Relaxed surfaces of SbNi5Te2 (I4/mmm)

Miller indices refer to the conventional cell with roughly a = 3.7 Å, c = 19.2 Å. A slab's termination, or an adsorbate's site, needn't be the most stable one. Unless it was free, the lattice is the bulk crystal's, which may come from another functional.

A (001) slab (10 Ni, 2 Sb and 4 Te atoms), relaxed in r2SCAN+rVV10:
16
Lattice="3.7751 0 0 0 3.7751 0 0 0 30.4678" pbc="T T F"
Te 0 0 7.145
Ni 1.888 0 8.761
Ni 0 1.888 8.761
Ni 0 0 10.5
Sb 1.888 1.888 10.505
Ni 1.888 0 12.243
Ni 0 1.888 12.243
Te 0 0 13.86
Te 1.888 1.888 16.608
Ni 1.888 0 18.225
Ni 0 1.888 18.225
Sb 0 0 19.963
Ni 1.888 1.888 19.968
Ni 1.888 0 21.707
Ni 0 1.888 21.707
Te 1.888 1.888 23.323
